Relaxed structures from a DFT study of H2Se adsorbed on Si(100)-(2×1), with one H on each dimer atom

They can include metastable forms and reference structures, such as a clean host or a free molecule. Learned potentials proposed many of the starting structures, and made any amorphous part.

A slab (H26SeSi56), relaxed in r2SCAN+rVV10 with the first 32 atoms held:
83
Lattice="10.8715 0 0 0 10.8715 0 0 0 27" pbc="T T F"
H 0.806 0.806 5.006
H 6.239 0.804 5
H 1.912 1.912 5.006
H 7.35 1.914 5
H 3.524 3.524 5.006
H 8.957 3.522 5
H 4.63 4.63 5.006
H 10.068 4.632 5
H 0.804 6.239 5
H 6.242 6.242 5.006
H 7.348 7.348 5.006
H 1.914 7.35 5
H 3.522 8.957 5
H 8.959 8.959 5.006
H 4.632 10.068 5
H 10.066 10.066 5.006
Si 0 0 5.928
Si 5.436 0 5.928
Si 2.718 2.718 5.928
Si 8.154 2.718 5.928
Si 0 5.436 5.928
Si 5.436 5.436 5.928
Si 2.718 8.154 5.928
Si 8.154 8.154 5.928
Si 4.077 1.359 7.287
Si 9.513 1.359 7.287
Si 1.359 4.077 7.287
Si 6.795 4.077 7.287
Si 4.077 6.795 7.287
Si 9.513 6.795 7.287
Si 1.359 9.513 7.287
Si 6.795 9.513 7.287
Si 8.131 0.023 8.644
Si 5.459 2.695 8.643
Si 10.849 2.742 8.644
Si 8.178 5.413 8.643
Si 2.694 5.459 8.644
Si 0.024 8.13 8.644
Si 5.413 8.177 8.644
Si 2.741 10.849 8.643
Si 1.359 1.36 9.917
Si 4.076 4.077 9.917
Si 6.797 6.795 9.917
Si 9.513 9.511 9.917
Si 6.796 1.36 10.084
Si 9.514 4.078 10.085
Si 1.358 6.793 10.086
Si 4.076 9.512 10.083
Si 0.001 0 11.23
Si 2.718 2.718 11.235
Si 5.437 5.436 11.23
Si 8.155 8.153 11.235
Si 5.436 0 11.482
Si 8.155 2.719 11.484
Si 0 5.436 11.492
Si 2.717 8.153 11.484
Si 9.59 1.282 12.721
Si 4.002 1.434 12.723
Si 1.437 3.999 12.733
Si 6.72 4.155 12.723
Si 4.154 6.718 12.72
Si 9.435 6.873 12.733
Si 6.87 9.438 12.723
Si 1.281 9.588 12.723
Si 2.215 0.502 13.941
Si 0.51 2.2 13.944
Si 4.935 3.221 13.941
Si 3.236 4.926 13.943
Si 7.639 5.946 13.946
Si 5.939 7.65 13.941
Si 10.362 8.669 13.946
Si 8.658 10.369 13.942
H 2.592 0.124 15.335
H 0.128 2.562 15.341
H 5.312 2.844 15.336
H 2.873 5.31 15.339
H 8.005 5.569 15.342
H 5.559 8.027 15.335
H 10.74 8.303 15.343
H 8.281 10.749 15.335
H 0.037 5.424 15.488
Se 10.746 5.498 16.943
H 0.966 4.541 17.136

A slab (H26SeSi56), relaxed in r2SCAN+rVV10 with the first 32 atoms held:
83
Lattice="10.8715 0 0 0 10.8715 0 0 0 27" pbc="T T F"
H 0.806 0.806 5.006
H 6.239 0.804 5
H 1.912 1.912 5.006
H 7.35 1.914 5
H 3.524 3.524 5.006
H 8.957 3.522 5
H 4.63 4.63 5.006
H 10.068 4.632 5
H 0.804 6.239 5
H 6.242 6.242 5.006
H 7.348 7.348 5.006
H 1.914 7.35 5
H 3.522 8.957 5
H 8.959 8.959 5.006
H 4.632 10.068 5
H 10.066 10.066 5.006
Si 0 0 5.928
Si 5.436 0 5.928
Si 2.718 2.718 5.928
Si 8.154 2.718 5.928
Si 0 5.436 5.928
Si 5.436 5.436 5.928
Si 2.718 8.154 5.928
Si 8.154 8.154 5.928
Si 4.077 1.359 7.287
Si 9.513 1.359 7.287
Si 1.359 4.077 7.287
Si 6.795 4.077 7.287
Si 4.077 6.795 7.287
Si 9.513 6.795 7.287
Si 1.359 9.513 7.287
Si 6.795 9.513 7.287
Si 8.131 0.023 8.643
Si 5.459 2.695 8.644
Si 10.849 2.741 8.644
Si 8.176 5.413 8.643
Si 2.695 5.46 8.643
Si 0.025 8.131 8.644
Si 5.412 8.177 8.644
Si 2.741 10.848 8.644
Si 1.359 1.358 9.918
Si 4.077 4.078 9.918
Si 6.793 6.795 9.917
Si 9.515 9.513 9.916
Si 6.794 1.358 10.083
Si 9.513 4.077 10.083
Si 1.362 6.796 10.085
Si 4.075 9.512 10.086
Si 0.001 -0.001 11.235
Si 2.718 2.718 11.231
Si 5.435 5.437 11.235
Si 8.154 8.154 11.228
Si 8.153 2.717 11.482
Si 0.001 5.438 11.482
Si 2.718 8.155 11.492
Si 5.435 10.87 11.485
Si 9.587 1.283 12.724
Si 4 1.436 12.723
Si 1.435 4.001 12.721
Si 6.72 4.152 12.723
Si 4.158 6.72 12.735
Si 9.437 6.873 12.719
Si 6.873 9.435 12.721
Si 1.279 9.588 12.734
Si 2.206 0.516 13.943
Si 0.502 2.216 13.941
Si 4.931 3.222 13.943
Si 3.227 4.923 13.942
Si 7.654 5.938 13.939
Si 5.958 7.644 13.946
Si 10.354 8.66 13.947
Si 8.657 10.367 13.942
H 2.586 0.159 15.342
H 0.127 2.594 15.336
H 5.307 2.845 15.338
H 2.843 5.288 15.339
H 8.034 5.561 15.332
H 5.598 8.021 15.343
H 10.721 8.279 15.341
H 8.276 10.745 15.335
H 2.801 8.17 15.474
Se 2.77 8.476 16.907
H 3.238 7.122 17.221

A slab (H26SeSi56), relaxed in r2SCAN+rVV10 with the first 32 atoms held:
83
Lattice="10.8715 0 0 0 10.8715 0 0 0 27" pbc="T T F"
H 0.806 0.806 5.006
H 6.239 0.804 5
H 1.912 1.912 5.006
H 7.35 1.914 5
H 3.524 3.524 5.006
H 8.957 3.522 5
H 4.63 4.63 5.006
H 10.068 4.632 5
H 0.804 6.239 5
H 6.242 6.242 5.006
H 7.348 7.348 5.006
H 1.914 7.35 5
H 3.522 8.957 5
H 8.959 8.959 5.006
H 4.632 10.068 5
H 10.066 10.066 5.006
Si 0 0 5.928
Si 5.436 0 5.928
Si 2.718 2.718 5.928
Si 8.154 2.718 5.928
Si 0 5.436 5.928
Si 5.436 5.436 5.928
Si 2.718 8.154 5.928
Si 8.154 8.154 5.928
Si 4.077 1.359 7.287
Si 9.513 1.359 7.287
Si 1.359 4.077 7.287
Si 6.795 4.077 7.287
Si 4.077 6.795 7.287
Si 9.513 6.795 7.287
Si 1.359 9.513 7.287
Si 6.795 9.513 7.287
Si 8.131 0.023 8.644
Si 5.459 2.696 8.643
Si 10.849 2.741 8.643
Si 8.177 5.413 8.644
Si 2.695 5.46 8.644
Si 0.024 8.131 8.644
Si 5.412 8.177 8.644
Si 2.741 10.847 8.644
Si 1.359 1.357 9.917
Si 4.077 4.079 9.917
Si 6.794 6.795 9.918
Si 9.514 9.513 9.918
Si 6.795 1.359 10.083
Si 9.514 4.078 10.083
Si 1.36 6.796 10.086
Si 4.075 9.51 10.085
Si 0.001 0 11.235
Si 2.718 2.718 11.228
Si 5.435 5.437 11.236
Si 8.154 8.153 11.231
Si 8.155 2.719 11.482
Si 0.002 5.437 11.485
Si 2.717 8.153 11.492
Si 5.434 10.87 11.482
Si 9.589 1.285 12.724
Si 3.999 1.435 12.719
Si 1.437 3.999 12.721
Si 6.72 4.152 12.723
Si 4.151 6.714 12.735
Si 9.436 6.872 12.723
Si 6.871 9.436 12.721
Si 1.283 9.593 12.734
Si 2.211 0.517 13.947
Si 0.505 2.215 13.942
Si 4.934 3.217 13.939
Si 3.228 4.914 13.947
Si 7.65 5.94 13.943
Si 5.949 7.645 13.942
Si 10.355 8.666 13.943
Si 8.655 10.369 13.941
H 2.594 0.152 15.341
H 0.127 2.595 15.335
H 5.311 2.837 15.332
H 2.851 5.273 15.344
H 8.026 5.565 15.338
H 5.585 8.029 15.339
H 10.715 8.285 15.341
H 8.277 10.744 15.336
H 2.719 8.075 15.483
Se 2.398 8.109 16.913
H 3.761 7.686 17.245

A slab (H26SeSi56), relaxed in r2SCAN+rVV10 with the first 32 atoms held:
83
Lattice="10.8715 0 0 0 10.8715 0 0 0 27" pbc="T T F"
H 0.806 0.806 5.006
H 6.239 0.804 5
H 1.912 1.912 5.006
H 7.35 1.914 5
H 3.524 3.524 5.006
H 8.957 3.522 5
H 4.63 4.63 5.006
H 10.068 4.632 5
H 0.804 6.239 5
H 6.242 6.242 5.006
H 7.348 7.348 5.006
H 1.914 7.35 5
H 3.522 8.957 5
H 8.959 8.959 5.006
H 4.632 10.068 5
H 10.066 10.066 5.006
Si 0 0 5.928
Si 5.436 0 5.928
Si 2.718 2.718 5.928
Si 8.154 2.718 5.928
Si 0 5.436 5.928
Si 5.436 5.436 5.928
Si 2.718 8.154 5.928
Si 8.154 8.154 5.928
Si 4.077 1.359 7.287
Si 9.513 1.359 7.287
Si 1.359 4.077 7.287
Si 6.795 4.077 7.287
Si 4.077 6.795 7.287
Si 9.513 6.795 7.287
Si 1.359 9.513 7.287
Si 6.795 9.513 7.287
Si 8.131 0.024 8.644
Si 5.46 2.695 8.643
Si 10.848 2.74 8.644
Si 8.177 5.412 8.643
Si 2.695 5.46 8.643
Si 0.024 8.132 8.644
Si 5.412 8.178 8.643
Si 2.741 10.848 8.644
Si 1.358 1.358 9.918
Si 4.078 4.077 9.915
Si 6.793 6.794 9.915
Si 9.514 9.515 9.919
Si 6.796 1.359 10.086
Si 9.512 4.075 10.084
Si 1.36 6.797 10.085
Si 4.076 9.513 10.085
Si 0 0.001 11.239
Si 2.72 2.718 11.229
Si 5.436 5.436 11.232
Si 8.152 8.153 11.227
Si 5.434 0.001 11.485
Si 8.155 2.717 11.489
Si 0.002 5.434 11.482
Si 2.718 8.155 11.488
Si 9.593 1.285 12.735
Si 3.997 1.436 12.724
Si 1.437 3.998 12.72
Si 6.717 4.153 12.725
Si 4.154 6.717 12.725
Si 9.432 6.868 12.717
Si 6.87 9.434 12.72
Si 1.286 9.595 12.733
Si 4.926 3.224 13.943
Si 3.224 4.928 13.942
Si 7.646 5.943 13.943
Si 5.944 7.646 13.943
Si 10.362 8.656 13.934
Si 8.658 10.361 13.941
Si 2.213 0.512 13.957
Si 0.51 2.218 13.954
H 2.611 0.129 15.342
H 0.129 2.627 15.336
H 5.304 2.846 15.337
H 2.843 5.305 15.336
H 8.029 5.567 15.336
H 5.567 8.027 15.337
H 10.734 8.252 15.325
H 8.261 10.725 15.334
H 10.699 9.881 16.828
H 9.607 0.717 17.3
Se 0.02 0.156 17.721
